Relaxed structures from a DFT study of these cases:
- MoO2Cl2 adsorbed on a full inhibitor layer of butylphosphonic acid (bound by BuPO3H2 + OH* → PC4H10O3* + H2O; 3.4 per nm²) on amorphous MoO3 with 4.1 OH per nm² (a model of molybdenum's native oxide)
- the reaction [C4H9O3P]H* + MoO2Cl2 → [C4H9O3P]MoO2Cl* + HCl at a full inhibitor layer of butylphosphonic acid (bound by BuPO3H2 + OH* → PC4H10O3* + H2O; 3.4 per nm²) on amorphous MoO3 with 4.1 OH per nm² (a model of molybdenum's native oxide)
- MoO2Cl2 adsorbed on a full inhibitor layer of butylphosphonic acid (bound by BuPO3H2 + OH* → PC4H10O3* + H2O; 3.4 per nm²), less one molecule per cell, on amorphous MoO3 with 4.1 OH per nm² (a model of molybdenum's native oxide)
- the reaction O-H* + MoO2Cl2 → O-MoO2Cl* + HCl at a full inhibitor layer of butylphosphonic acid (bound by BuPO3H2 + OH* → PC4H10O3* + H2O; 3.4 per nm²), less one molecule per cell, on amorphous MoO3 with 4.1 OH per nm² (a model of molybdenum's native oxide)
- the reaction [C4H9O3P]H* + MoO2Cl2 → [C4H9O3P]MoO2Cl* + HCl at a full inhibitor layer of butylphosphonic acid (bound by BuPO3H2 + OH* → PC4H10O3* + H2O; 3.4 per nm²), less one molecule per cell, on amorphous MoO3 with 4.1 OH per nm² (a model of molybdenum's native oxide)

They can include metastable forms and reference structures, such as a clean host or a free molecule. Learned potentials proposed many of the starting structures, and made any amorphous part.

A slab (C20Cl2H51Mo25O87P5), relaxed in r2SCAN+rVV10 with the first 43 atoms held:
190
Lattice="13 0 0 -6.5 11.2583 0 0 0 30" pbc="T T F"
O -2.151 4.494 6
O -0.95 9.185 7.229
O 8.567 1.091 7.396
Mo -2.117 4.834 7.626
O -1.539 6.527 7.747
O 6.435 5.624 7.984
O 9.152 5.327 8.115
O -0.499 4.087 8.322
O 10.257 3.019 8.43
O 5.813 8.746 8.506
O 2.169 2.164 8.592
O 3.189 4.625 8.637
Mo -1.074 8.255 8.609
O 0.763 7.199 8.722
Mo 8.963 1.84 8.828
O 2.924 8.847 8.979
O 7.749 3.328 9.081
Mo 7.602 5.463 9.164
O -2.623 8.65 9.317
O 4.824 2.537 9.488
Mo 2.947 3.269 9.6
O 0.022 9.267 9.84
O 9.829 0.616 9.915
O -0.38 1.605 9.937
O 7.693 7.056 9.885
Mo 1.635 8.255 9.87
Mo -0.291 3.282 9.985
O -5.095 9.765 10.029
O 7.378 1.193 10.089
Mo 6.277 8.704 10.109
O -2.503 11.09 10.23
Mo 6.331 2.698 10.397
O 1.331 3.843 10.587
O 6.424 4.612 10.554
O -1.199 6.78 10.633
O 5.244 7.024 10.683
O 5.21 9.742 10.908
Mo -3.538 9.984 10.949
O 9.081 5.018 10.977
O -1.529 3.874 11.064
O 2.178 7.141 11.236
O 3.85 4.557 11.278
O 2.118 9.838 11.312
O 2.995 2.06 11.445
O 9.074 2.419 11.607
Mo 9.024 0.254 11.653
Mo 4.956 5.724 11.852
O -2.668 8.61 11.998
O 6.019 2.501 12.066
Mo 9.696 3.978 12.248
Mo -1.49 7.233 12.265
O 7.112 8.239 12.388
O -4.104 10.879 12.351
O 10.323 0.182 12.694
O 0.23 7.64 12.777
O 7.585 0.588 12.947
O -2.15 5.767 12.923
O 1.6 5.132 12.995
Mo 2.714 1.671 13.127
O 6.157 5.108 13.065
O 3.883 6.537 13.093
Mo 1.946 6.754 13.111
O 0.869 1.929 13.214
O 11.218 3.012 13.258
O 4.644 0.771 13.373
O 8.755 4.183 13.698
O 3.31 3.036 13.916
Mo 6.223 1.268 13.964
Mo 7.076 8.405 14.119
O 2.551 8.375 14.301
Mo -0.493 2.548 14.406
O 6.281 2.982 14.648
O -1.736 7.999 14.585
O 6.06 9.815 14.594
O -4.31 8.556 14.729
O 6.454 6.878 14.838
O 2.565 0.588 14.938
Mo 6.296 4.873 15.004
O 1.194 6.578 15.005
O 0.338 3.821 15.117
H -0.354 8.654 15.124
O 6.366 0.4 15.423
O -0.583 1.075 15.432
O -3.12 5.867 15.479
P 1.661 7.979 15.5
O 0.453 8.943 15.647
O 10.914 3.262 15.732
O 4.857 4.972 15.84
O 3.592 10.8 15.774
Mo -2.711 7.606 16.014
O 7.589 4.83 16.201
Mo 9.587 4.198 16.314
Mo 5.214 10.574 16.267
Mo 2.174 0.534 16.664
O 8.499 2.554 16.676
O -2.807 9.594 16.699
H 8.939 0.044 16.86
O -5.647 10.687 16.922
H -0.293 10.746 16.887
H 3.219 7.088 16.974
O 5.218 9.008 16.959
O 1.653 2.067 17.111
C 2.461 7.873 17.071
O -1.539 7.312 17.182
H 2.994 8.811 17.234
O 8.685 7.421 17.268
H 5.835 1.9 17.549
O 8.335 0.247 17.622
H 5.812 7.618 17.67
O -0.618 10.414 17.759
O 11.479 0.295 17.94
P 8.153 1.76 17.949
O 10.035 4.574 17.878
P -2.14 10.227 17.929
O 3.636 0.359 17.982
H 0.879 6.724 18.014
O 6.351 6.925 18.123
H 6.618 4.224 18.242
C 1.493 7.605 18.226
H 0.809 8.452 18.305
C 6.469 2.071 18.423
H -0.566 2.724 18.361
H 4.192 3.677 18.437
P 7.775 7.484 18.507
C 6.275 3.49 18.973
O 9.058 2.188 19.111
O 7.695 8.88 19.073
H 6.217 1.319 19.175
C 4.82 3.792 19.328
H 8.449 5.351 19.314
H -1.842 8.407 19.345
C -0.449 2.74 19.447
H 1.544 3.539 19.373
H 0.274 4.744 19.361
P 11.721 0.112 19.479
H 0.909 1.033 19.518
H 2.748 6.453 19.545
C 2.232 7.421 19.548
C -2.292 9.397 19.48
H 6.577 9.494 19.452
H 9.64 1.441 19.556
H 4.763 4.849 19.604
H 3.009 8.187 19.65
H -3.363 9.268 19.65
C 0.581 3.801 19.825
C 8.361 6.346 19.75
O 5.661 9.947 19.812
C -0.061 1.336 19.928
H -1.421 3.011 19.87
H 6.895 3.607 19.867
H -3.619 6.656 20.004
H 4.125 1.9 20.135
O 10.405 0.413 20.188
H -0.555 10.283 20.421
C 4.288 2.928 20.464
H 0.43 6.824 20.602
C -1.617 10.15 20.634
H 6.475 5.963 20.716
C 1.271 7.514 20.724
H -2.05 11.152 20.723
H 3.335 3.304 20.835
H 0.867 8.526 20.801
H 0.021 1.291 21.019
C 7.473 6.313 20.995
O 7.877 0.301 21.151
H 4.989 2.907 21.303
C 0.732 3.997 21.327
H 7.341 7.324 21.394
H 8.242 4.411 21.638
H 1.463 4.775 21.555
H 1.76 7.284 21.671
H -3.883 8.828 21.731
H 1.065 3.085 21.828
H -0.219 4.291 21.78
H -1.393 8.4 21.866
C -1.794 9.415 21.961
C 8.054 5.401 22.069
Mo 9.181 0.268 22.223
Cl 3.753 9.522 22.342
H 9.035 5.783 22.374
C -3.241 9.361 22.436
Cl 10.227 2.295 22.482
H -3.65 10.367 22.555
H -1.178 9.919 22.711
H 6.17 4.87 22.997
C 7.145 5.274 23.282
H -3.32 8.854 23.398
O 8.435 0.225 23.726
H 6.974 6.247 23.749
H 7.574 4.61 24.033

A slab (C20H51Mo24O85P5), relaxed in r2SCAN+rVV10 with the first 43 atoms held:
185
Lattice="13 0 0 -6.5 11.2583 0 0 0 32.5" pbc="T T F"
O -2.151 4.494 6
O -0.95 9.185 7.229
O 8.567 1.091 7.396
Mo -2.117 4.834 7.626
O -1.539 6.527 7.747
O 6.435 5.624 7.984
O 9.152 5.327 8.115
O -0.499 4.087 8.322
O 10.257 3.019 8.43
O 5.813 8.746 8.506
O 2.169 2.164 8.592
O 3.189 4.625 8.637
Mo -1.074 8.255 8.609
O 0.763 7.199 8.722
Mo 8.963 1.84 8.828
O 2.924 8.847 8.979
O 7.749 3.328 9.081
Mo 7.602 5.463 9.164
O -2.623 8.65 9.317
O 4.824 2.537 9.488
Mo 2.947 3.269 9.6
O 0.022 9.267 9.84
O 9.829 0.616 9.915
O -0.38 1.605 9.937
O 7.693 7.056 9.885
Mo 1.635 8.255 9.87
Mo -0.291 3.282 9.985
O -5.095 9.765 10.029
O 7.378 1.193 10.089
Mo 6.277 8.704 10.109
O -2.503 11.09 10.23
Mo 6.331 2.698 10.397
O 1.331 3.843 10.587
O 6.424 4.612 10.554
O -1.199 6.78 10.633
O 5.244 7.024 10.683
O 5.21 9.742 10.908
Mo -3.538 9.984 10.949
O 9.081 5.018 10.977
O -1.529 3.874 11.064
O 2.178 7.141 11.236
O 3.85 4.557 11.278
O 2.118 9.838 11.312
O 2.985 2.061 11.447
Mo 9.02 0.256 11.65
O 9.067 2.423 11.623
Mo 4.957 5.723 11.854
O -2.665 8.616 12.002
O 6.017 2.501 12.066
Mo 9.69 3.985 12.254
Mo -1.485 7.239 12.263
O -4.111 10.878 12.348
O 7.116 8.234 12.39
O 10.315 0.185 12.697
O 0.233 7.657 12.767
O 7.574 0.58 12.933
O -2.147 5.778 12.931
O 1.614 5.124 12.976
Mo 2.693 1.663 13.124
O 6.15 5.102 13.073
O 3.88 6.539 13.085
Mo 1.939 6.749 13.11
O 0.843 1.907 13.207
O 11.21 3.03 13.276
O 4.632 0.78 13.374
O 8.734 4.202 13.691
O 3.275 3.021 13.935
Mo 6.219 1.258 13.959
Mo 7.082 8.401 14.12
Mo -0.499 2.544 14.411
O 2.553 8.284 14.37
O -1.726 8.025 14.608
O 6.051 9.805 14.59
O 6.305 2.965 14.657
O -4.303 8.572 14.725
O 6.482 6.872 14.842
O 2.534 0.554 14.911
Mo 6.325 4.86 15.011
O 1.105 6.531 14.974
O 0.378 3.794 15.107
H -0.337 8.658 15.172
O 6.367 0.369 15.405
O 12.37 1.067 15.433
O -3.141 5.903 15.511
P 1.628 7.878 15.548
O 0.473 8.899 15.716
O 10.959 3.324 15.761
O 4.881 4.963 15.837
O 3.569 10.733 15.756
Mo -2.72 7.633 16.02
O 7.6 4.829 16.227
Mo 5.188 10.551 16.249
Mo 9.617 4.219 16.373
Mo 2.16 0.53 16.641
O -2.832 9.638 16.693
O 8.571 2.607 16.751
H 8.896 0.144 16.878
O -5.664 10.697 16.937
H -0.289 10.785 16.883
H 3.465 8.009 16.982
O 5.227 8.988 16.961
O 1.646 2.075 17.057
C 2.439 7.654 17.11
H 2.497 6.567 17.248
O -1.561 7.364 17.213
O 8.655 7.488 17.284
H 5.897 2.009 17.383
O 8.311 0.33 17.645
H 5.815 7.619 17.685
O -0.628 10.438 17.745
O 11.432 0.271 17.928
O 10.079 4.621 17.927
H 0.256 5.047 17.903
P -2.15 10.277 17.91
O 3.633 0.411 17.955
P 8.163 1.844 18.052
H 1.662 9.404 18.104
H -0.567 2.685 18.224
O 6.345 6.937 18.168
C 6.421 2.113 18.338
H 4.037 3.562 18.331
C 1.773 8.34 18.304
H 6.385 4.284 18.409
H 0.761 7.946 18.438
P 7.769 7.504 18.533
H 6.097 1.281 18.969
C 6.072 3.432 19.021
C 0.285 5.132 18.993
O 7.668 8.885 19.146
O 8.963 2.2 19.259
C -0.442 2.741 19.309
H 1.579 3.436 19.269
C 4.572 3.534 19.287
H 8.351 5.341 19.309
H -0.692 5.501 19.315
H 1.032 5.882 19.258
H 0.907 1.039 19.428
H -1.85 8.504 19.401
H 3.594 8.575 19.426
P 11.722 0.128 19.452
C -2.314 9.491 19.484
H 6.582 9.489 19.496
C 0.609 3.791 19.632
H 4.568 5.67 19.626
C 2.592 8.159 19.576
H -3.386 9.356 19.646
H -1.412 3.042 19.719
C 8.396 6.344 19.737
H 9.825 1.186 19.837
C -0.053 1.361 19.843
H 4.233 2.624 19.797
H 2.731 7.094 19.78
H -3.539 6.564 19.868
O 5.653 9.984 19.856
H 6.621 3.5 19.966
C 4.225 4.758 20.119
O 10.426 0.432 20.228
H 3.149 4.839 20.281
H -0.588 10.349 20.456
H 4.462 0.083 20.579
H 1.815 9.904 20.591
C -1.668 10.31 20.611
H 0.699 3.899 20.72
C 1.932 8.833 20.77
H 0.053 1.367 20.933
H 6.596 6.167 20.904
H 0.943 8.404 20.962
H 4.705 4.709 21.1
C 7.654 6.392 21.07
H 7.691 7.404 21.484
H 8.229 4.398 21.636
H 2.532 8.716 21.674
H -4.12 9.406 21.664
H -1.705 8.651 21.98
C -1.982 9.711 21.981
C 8.236 5.402 22.074
H 9.291 5.647 22.247
C -3.443 9.871 22.384
H -3.711 10.929 22.449
H -1.342 10.193 22.725
H 6.432 5.135 23.243
C 7.479 5.406 23.394
H -3.638 9.419 23.357
H 7.498 6.397 23.853
H 7.908 4.699 24.105

A slab (C20Cl2H51Mo25O87P5), relaxed in r2SCAN+rVV10 with the first 43 atoms held:
190
Lattice="13 0 0 -6.5 11.2583 0 0 0 30" pbc="T T F"
O -2.151 4.494 6
O -0.95 9.185 7.229
O 8.567 1.091 7.396
Mo -2.117 4.834 7.626
O -1.539 6.527 7.747
O 6.435 5.624 7.984
O 9.152 5.327 8.115
O -0.499 4.087 8.322
O 10.257 3.019 8.43
O 5.813 8.746 8.506
O 2.169 2.164 8.592
O 3.189 4.625 8.637
Mo -1.074 8.255 8.609
O 0.763 7.199 8.722
Mo 8.963 1.84 8.828
O 2.924 8.847 8.979
O 7.749 3.328 9.081
Mo 7.602 5.463 9.164
O -2.623 8.65 9.317
O 4.824 2.537 9.488
Mo 2.947 3.269 9.6
O 0.022 9.267 9.84
O 9.829 0.616 9.915
O -0.38 1.605 9.937
O 7.693 7.056 9.885
Mo 1.635 8.255 9.87
Mo -0.291 3.282 9.985
O -5.095 9.765 10.029
O 7.378 1.193 10.089
Mo 6.277 8.704 10.109
O -2.503 11.09 10.23
Mo 6.331 2.698 10.397
O 1.331 3.843 10.587
O 6.424 4.612 10.554
O -1.199 6.78 10.633
O 5.244 7.024 10.683
O 5.21 9.742 10.908
Mo -3.538 9.984 10.949
O 9.081 5.018 10.977
O -1.529 3.874 11.064
O 2.178 7.141 11.236
O 3.85 4.557 11.278
O 2.118 9.838 11.312
O 2.987 2.06 11.452
Mo 9.037 0.25 11.646
O 9.063 2.42 11.64
Mo 4.949 5.725 11.86
O -2.672 8.605 11.985
O 6.013 2.487 12.066
Mo 9.664 3.996 12.268
Mo -1.5 7.222 12.268
O -4.11 10.886 12.345
O 7.128 8.243 12.461
O 10.329 0.184 12.697
O 0.221 7.615 12.799
O 7.572 0.558 12.905
O 1.58 5.12 12.944
O -2.161 5.75 12.916
Mo 2.693 1.671 13.13
O 6.123 5.079 13.081
O 3.868 6.533 13.094
Mo 1.925 6.737 13.116
O 0.847 1.974 13.208
O 11.173 3.041 13.3
O 4.64 0.764 13.372
O 8.662 4.266 13.66
Mo 6.234 1.231 13.933
O 3.309 3.019 13.933
Mo 7.063 8.382 14.194
Mo -0.519 2.545 14.407
O 2.551 8.325 14.388
O -1.857 7.919 14.481
O 6.367 2.922 14.638
O 6.01 9.737 14.665
O 2.531 0.553 14.897
O 6.494 6.809 14.88
O -4.344 8.554 14.886
Mo 6.38 4.82 15.008
O 1.241 6.459 15.007
O 0.273 3.81 15.173
O 6.412 0.325 15.377
O 12.392 1.044 15.385
O -3.102 5.858 15.632
P 1.798 7.784 15.612
O 3.542 10.771 15.745
O 10.836 3.213 15.796
O 4.93 4.871 15.823
Mo -2.678 7.63 15.974
O 0.653 8.773 15.964
O 7.639 4.743 16.264
Mo 5.115 10.641 16.317
Mo 9.616 4.183 16.522
H -0.067 8.332 16.492
Mo 2.187 0.525 16.641
H -0.362 10.903 16.632
O -2.753 9.662 16.656
H 3.767 7.351 16.845
O -5.632 10.706 16.949
O 1.683 2.074 17.057
C 2.704 7.372 17.094
O -1.348 7.488 17.052
O 5.163 9.096 17.079
O 8.6 2.574 17.153
H 2.41 6.34 17.321
O -4.114 7.469 17.497
O -0.57 10.588 17.591
H 5.904 7.86 17.654
O 11.472 0.467 17.906
H 5.739 2.318 17.857
P -2.079 10.302 17.876
O 3.654 0.397 17.988
O 10.21 4.629 18.019
H 2.652 9.328 18.032
H 0.09 5.491 18.129
O 6.423 7.102 18.06
H -0.445 2.983 18.193
H 7.238 0.129 18.289
C 2.41 8.291 18.283
H 6.394 3.868 18.363
P 8.011 2.172 18.524
H 1.334 8.269 18.492
O 8.011 0.614 18.648
C 6.344 2.805 18.632
P 7.828 7.533 18.59
C 0.122 5.469 19.222
H -1.683 8.422 19.188
O 7.778 8.96 19.17
C -0.378 2.997 19.285
P 11.835 0.345 19.437
H 1.006 1.319 19.355
H 3.683 2.634 19.389
H 1.578 3.882 19.356
H 8.6 5.45 19.393
H 4.239 8.036 19.381
C -2.098 9.412 19.405
H 6.881 9.498 19.415
C 3.169 7.878 19.538
H -1.383 3.24 19.647
H -0.885 5.703 19.577
H 0.794 6.258 19.565
O 8.851 2.72 19.656
C 0.571 4.104 19.725
H 3.033 6.802 19.711
H -3.15 9.286 19.671
C 0.046 1.616 19.786
H 4.303 4.212 19.838
O 5.785 10.223 19.802
C 8.228 6.356 19.874
C 5.738 2.622 20.023
C 4.314 3.152 20.12
O 10.54 0.754 20.173
H -0.295 10.302 20.242
H 5.757 1.564 20.3
H 6.26 5.573 20.255
H 9.084 6.773 20.42
C -1.33 10.099 20.54
H 2.803 9.742 20.577
H 6.368 3.13 20.758
H 0.627 4.114 20.819
C 7.081 6.013 20.831
C 2.705 8.668 20.753
H -1.796 11.063 20.763
H 0.171 1.608 20.875
H 6.11 7.94 21.02
H 1.655 8.457 20.98
Mo 9.669 2.034 21.438
C 3.752 2.979 21.524
H 7.453 5.23 21.501
H 2.74 3.378 21.605
H -0.865 8.272 21.57
H 3.289 8.425 21.64
C 6.539 7.167 21.665
H 3.717 1.923 21.806
C -1.324 9.241 21.8
O 9.918 3.649 21.859
O 8.209 1.514 22.097
H 4.636 6.232 22.112
H -2.358 9.031 22.097
H 7.362 7.643 22.209
H 4.375 3.493 22.259
C 5.477 6.686 22.645
H 0.462 10.122 22.662
C -0.575 9.92 22.937
Cl 11.176 1.168 23.012
H 5.083 7.507 23.246
H -1.038 10.875 23.196
H 5.882 5.934 23.326
H -0.563 9.299 23.832
H 3.585 10.616 23.878
Cl 3.008 9.602 24.439

A slab (C20ClH50Mo25O87P5), relaxed in r2SCAN+rVV10 with the first 43 atoms held:
188
Lattice="13 0 0 -6.5 11.2583 0 0 0 30" pbc="T T F"
O -2.151 4.494 6
O -0.95 9.185 7.229
O 8.567 1.091 7.396
Mo -2.117 4.834 7.626
O -1.539 6.527 7.747
O 6.435 5.624 7.984
O 9.152 5.327 8.115
O -0.499 4.087 8.322
O 10.257 3.019 8.43
O 5.813 8.746 8.506
O 2.169 2.164 8.592
O 3.189 4.625 8.637
Mo -1.074 8.255 8.609
O 0.763 7.199 8.722
Mo 8.963 1.84 8.828
O 2.924 8.847 8.979
O 7.749 3.328 9.081
Mo 7.602 5.463 9.164
O -2.623 8.65 9.317
O 4.824 2.537 9.488
Mo 2.947 3.269 9.6
O 0.022 9.267 9.84
O 9.829 0.616 9.915
O -0.38 1.605 9.937
O 7.693 7.056 9.885
Mo 1.635 8.255 9.87
Mo -0.291 3.282 9.985
O -5.095 9.765 10.029
O 7.378 1.193 10.089
Mo 6.277 8.704 10.109
O -2.503 11.09 10.23
Mo 6.331 2.698 10.397
O 1.331 3.843 10.587
O 6.424 4.612 10.554
O -1.199 6.78 10.633
O 5.244 7.024 10.683
O 5.21 9.742 10.908
Mo -3.538 9.984 10.949
O 9.081 5.018 10.977
O -1.529 3.874 11.064
O 2.178 7.141 11.236
O 3.85 4.557 11.278
O 2.118 9.838 11.312
O 2.99 2.061 11.452
Mo 9.036 0.251 11.645
O 9.06 2.421 11.64
Mo 4.949 5.725 11.86
O -2.672 8.605 11.985
O 6.012 2.486 12.065
Mo 9.665 3.995 12.267
Mo -1.499 7.223 12.268
O -4.109 10.885 12.347
O 7.128 8.235 12.45
O 10.328 0.18 12.696
O 0.223 7.617 12.798
O 7.57 0.557 12.904
O 1.582 5.119 12.943
O -2.161 5.752 12.916
Mo 2.692 1.672 13.13
O 6.122 5.076 13.08
O 3.868 6.537 13.091
Mo 1.924 6.736 13.117
O 0.846 1.971 13.2
O 11.174 3.044 13.299
O 4.636 0.766 13.376
O 8.663 4.264 13.66
Mo 6.232 1.229 13.934
O 3.308 3.022 13.928
Mo 7.06 8.379 14.183
Mo -0.516 2.541 14.403
O 2.552 8.308 14.405
O -1.856 7.923 14.48
O 6.367 2.92 14.64
O 6.003 9.733 14.645
O 2.523 0.566 14.907
O 6.494 6.809 14.875
O -4.346 8.556 14.872
Mo 6.38 4.819 15.006
O 1.227 6.449 15.006
O 0.286 3.798 15.172
O 6.411 0.319 15.376
O 12.392 1.037 15.374
O -3.105 5.859 15.623
P 1.787 7.765 15.622
O 3.533 10.778 15.718
O 10.845 3.217 15.795
O 4.93 4.872 15.823
Mo -2.687 7.629 15.967
O 0.651 8.761 15.977
O 7.639 4.746 16.26
Mo 5.103 10.631 16.295
Mo 9.618 4.18 16.518
H -0.076 8.324 16.498
Mo 2.165 0.512 16.647
H -0.381 10.897 16.626
O -2.772 9.659 16.657
H 3.749 7.307 16.859
O -5.644 10.676 16.934
O 1.644 2.049 17.085
O 8.605 2.578 17.145
C 2.687 7.34 17.106
O -1.362 7.487 17.051
O 5.132 9.082 17.05
H 2.381 6.312 17.331
O -4.135 7.467 17.482
H 5.885 7.862 17.638
O -0.59 10.585 17.585
H 5.746 2.345 17.788
O 11.471 0.454 17.883
P -2.097 10.297 17.877
O 3.632 0.388 17.998
O 10.208 4.636 18.013
H 2.645 9.298 18.042
H 0.054 5.463 18.129
O 6.403 7.105 18.05
H -0.503 2.959 18.213
H 7.206 0.138 18.266
H 6.397 3.88 18.341
C 2.399 8.262 18.295
P 8.001 2.174 18.512
H 1.323 8.244 18.506
O 7.988 0.613 18.615
C 6.333 2.814 18.588
P 7.811 7.527 18.577
C 0.086 5.449 19.222
H -1.712 8.404 19.171
O 7.765 8.948 19.173
H 3.647 2.693 19.29
C -0.438 2.98 19.305
P 11.796 0.318 19.422
H 0.958 1.313 19.406
H 1.523 3.849 19.37
H 8.575 5.434 19.358
H 4.228 8.014 19.394
C -2.106 9.399 19.404
H 6.863 9.486 19.407
C 3.159 7.849 19.55
H -0.918 5.701 19.575
H 0.769 6.232 19.558
O 8.831 2.703 19.657
H -1.443 3.224 19.667
C 0.517 4.084 19.737
H 3.027 6.773 19.721
H -3.156 9.287 19.684
C -0.017 1.6 19.813
H 4.297 4.24 19.799
C 8.212 6.338 19.85
O 5.758 10.198 19.781
C 5.691 2.61 19.959
C 4.278 3.171 20.046
O 10.478 0.702 20.124
H 5.678 1.545 20.206
H 6.242 5.563 20.239
H -0.277 10.259 20.218
H 9.074 6.746 20.392
C -1.307 10.058 20.534
H 2.769 9.71 20.582
H 6.318 3.079 20.722
H 0.574 4.102 20.831
C 7.072 5.99 20.812
C 2.686 8.636 20.763
H -1.757 11.021 20.788
H 0.079 1.588 20.905
H 6.114 7.92 21.035
H 1.64 8.409 20.989
C 3.692 2.967 21.436
Mo 9.551 1.867 21.458
H 2.693 3.393 21.521
H 7.444 5.195 21.468
H -0.837 8.206 21.515
H 3.279 8.406 21.65
H 3.621 1.903 21.678
C 6.547 7.138 21.665
C -1.283 9.173 21.776
O 8.015 1.383 21.958
O 9.824 3.452 21.965
H 4.646 6.21 22.132
H -2.312 8.963 22.087
H 4.323 3.433 22.197
H 7.381 7.605 22.201
H 0.522 10.024 22.625
C 5.499 6.652 22.656
C -0.51 9.819 22.915
Cl 10.879 0.809 23.028
H -0.959 10.773 23.202
H 5.91 5.888 23.321
H 5.123 7.468 23.275
H -0.493 9.177 23.796

A slab (C16Cl2H42Mo25O85P4), relaxed in r2SCAN+rVV10 with the first 43 atoms held:
174
Lattice="13 0 0 -6.5 11.2583 0 0 0 30" pbc="T T F"
O -2.151 4.494 6
O -0.95 9.185 7.229
O 8.567 1.091 7.396
Mo -2.117 4.834 7.626
O -1.539 6.527 7.747
O 6.435 5.624 7.984
O 9.152 5.327 8.115
O -0.499 4.087 8.322
O 10.257 3.019 8.43
O 5.813 8.746 8.506
O 2.169 2.164 8.592
O 3.189 4.625 8.637
Mo -1.074 8.255 8.609
O 0.763 7.199 8.722
Mo 8.963 1.84 8.828
O 2.924 8.847 8.979
O 7.749 3.328 9.081
Mo 7.602 5.463 9.164
O -2.623 8.65 9.317
O 4.824 2.537 9.488
Mo 2.947 3.269 9.6
O 0.022 9.267 9.84
O 9.829 0.616 9.915
O -0.38 1.605 9.937
O 7.693 7.056 9.885
Mo 1.635 8.255 9.87
Mo -0.291 3.282 9.985
O -5.095 9.765 10.029
O 7.378 1.193 10.089
Mo 6.277 8.704 10.109
O -2.503 11.09 10.23
Mo 6.331 2.698 10.397
O 1.331 3.843 10.587
O 6.424 4.612 10.554
O -1.199 6.78 10.633
O 5.244 7.024 10.683
O 5.21 9.742 10.908
Mo -3.538 9.984 10.949
O 9.081 5.018 10.977
O -1.529 3.874 11.064
O 2.178 7.141 11.236
O 3.85 4.557 11.278
O 2.118 9.838 11.312
O 2.994 2.048 11.462
Mo 9.026 0.259 11.643
O 9.058 2.429 11.69
Mo 4.918 5.749 11.867
O -2.68 8.592 11.993
O 6.007 2.49 12.068
Mo 9.651 4.025 12.296
Mo -1.502 7.217 12.268
O -4.094 10.881 12.349
O 7.189 8.333 12.427
O 10.308 0.182 12.707
O 0.233 7.707 12.713
O 7.55 0.571 12.909
O -2.141 5.72 12.892
O 6.148 5.141 13.048
Mo 2.675 1.667 13.14
O 0.789 1.908 13.118
O 1.544 5.206 13.09
O 3.852 6.559 13.086
Mo 1.89 6.833 13.13
O 11.134 3.077 13.411
O 4.638 0.815 13.453
O 8.631 4.362 13.655
Mo 6.245 1.306 13.948
O 3.228 3.046 13.926
Mo 7.103 8.494 14.155
O 2.625 8.363 14.317
Mo -0.488 2.474 14.365
O -1.732 7.733 14.426
O 6.346 2.988 14.638
O 5.954 9.776 14.611
O 2.418 0.579 14.849
O 6.62 6.897 14.836
O -4.339 8.881 14.862
Mo 6.344 4.922 14.973
O 1.078 6.745 15.036
O 0.353 3.65 15.219
O 6.48 0.376 15.398
O 12.134 1.081 15.408
H 0.984 10.047 15.518
P 1.782 8.015 15.573
O 4.84 5.028 15.678
H -1.359 10.437 15.702
O 0.746 9.157 15.832
O -2.209 9.979 15.845
O -2.191 3.896 15.928
O 3.565 10.466 15.888
Mo -2.422 7.923 16.003
O -3.48 6.414 16.169
O 7.48 4.865 16.319
Mo 5.18 10.54 16.371
Mo -3.942 10.946 16.395
Mo 9.482 4.536 16.764
O -5.633 10.798 16.843
H 7.335 0.473 16.935
H 3.722 7.8 16.868
O 8.617 2.79 17.054
O -1.172 7.571 17.064
C 2.658 7.647 17.078
O 5.45 9.022 17.138
H 2.52 6.574 17.25
O -3.676 8.995 17.442
O 3.198 0.814 17.465
H -0.628 2.876 17.541
H 5.833 2.8 17.637
O 7.844 0.54 17.768
H 0.313 5.057 17.8
H 1.627 3.899 17.883
O 11.432 0.35 17.972
H 2.192 9.537 18.03
H 6.668 8.395 18.09
P 7.998 2.024 18.275
C 2.219 8.477 18.291
C 0.748 4.269 18.425
O 9.964 4.772 18.358
C -0.281 3.147 18.539
C 6.358 2.672 18.591
H 1.195 8.201 18.566
H 1.126 1.485 18.699
O 7.355 7.946 18.651
H 6.825 4.774 18.864
P -4.271 8.659 18.864
H 4.373 4.681 19.018
H -2.789 6.806 18.952
H 5.833 1.879 19.132
H -1.153 3.515 19.089
C 0.264 1.899 19.232
H 4.152 8.642 19.216
P 12.034 0.631 19.383
C 6.365 3.953 19.425
Cl -1.319 10.354 19.363
O 8.836 2.065 19.502
C 3.153 8.276 19.477
O -4.384 9.949 19.649
H 1.826 5.699 19.652
H 3.269 7.208 19.677
C -3.255 7.457 19.692
C 1.16 4.843 19.774
H 10.009 1.477 19.913
C 4.971 4.37 19.884
H -5.876 10.42 19.859
O 6.141 10.601 19.99
H 8.299 5.951 20.213
H -2.441 8.015 20.16
O 10.895 1.042 20.309
H 0.599 2.111 20.251
H 4.46 3.501 20.313
H 6.992 3.784 20.305
H 0.286 5.184 20.335
H 1.69 4.109 20.386
H 5.518 6.381 20.505
H 2.526 10.061 20.535
O 2.864 1.21 20.581
C 8.994 6.615 20.729
C 2.648 8.991 20.721
H -2.366 5.241 20.892
C 5.04 5.487 20.916
H 1.677 8.596 21.032
Mo -2.719 11.131 21.018
H 4.048 5.77 21.272
H 8.395 7.256 21.383
C -3.03 5.793 21.565
H 3.344 8.877 21.552
H 5.623 5.168 21.784
H 8.703 4.074 21.914
O 4.981 0.536 21.983
H -2.398 6.474 22.146
C 9.256 4.819 22.49
Cl -3.727 9.809 22.58
H 9.963 4.284 23.125
H 8.549 5.338 23.141
